Relaxed structures: P-3m1 ZrTe2(0001) on Fm-3m HgF2(111)

1 cell of ZrTe2(0001) on 1 of HgF2(111), with [1-210] along [10-1]; the film is strained by −1.8% and −1.8% in the plane and +1.5% along its normal. The learned potential PET-MAD placed the film on the substrate, for up to three pairs of terminations. DFT then relaxed up to 6 Å on each side of the interface, with the rest of the substrate held and the rest of the film rigid, and the same atoms of each slab alone.

The interface (14 F, 7 Hg, 4 Te and 2 Zr atoms), relaxed in r2SCAN+rVV10:
27
Lattice="3.9174 0 0 -1.9587 3.3925 0 0 0 48" pbc="T T F"
F -0.002 2.269 7.225
Hg -0.002 0.006 7.983
F 1.956 1.136 8.784
F 3.914 0 10.423
Hg 1.958 1.13 11.193
F 0 2.262 11.996
F 1.959 1.131 13.595
Hg 0 2.262 14.395
F 0 0 15.195
F 0 2.262 16.794
Hg 0 0 17.593
F 1.959 1.131 18.393
F 0 0 19.992
Hg 1.959 1.131 20.792
F 0 2.262 21.592
F 1.958 1.131 23.184
Hg 0 2.261 23.967
F 1.959 3.392 24.761
F 0.001 2.264 26.358
Hg 0 0.002 27.135
F 1.957 1.133 27.93
Te -1.95 3.388 30.296
Zr 0 2.263 32.102
Te 1.959 1.131 33.896
Te -0.002 0.004 37.067
Zr 0.006 2.258 38.864
Te 1.96 1.137 40.667

The strained slab of P-3m1 ZrTe2(0001) alone (4 Te and 2 Zr atoms), relaxed in r2SCAN+rVV10:
6
Lattice="3.9174 0 0 -1.9587 3.3925 0 0 0 24" pbc="T T F"
Te 1.958 3.392 6.763
Zr -0.001 2.251 8.568
Te 1.957 1.134 10.367
Te 0.001 0.004 13.636
Zr 0.009 2.258 15.434
Te 1.963 1.137 17.237
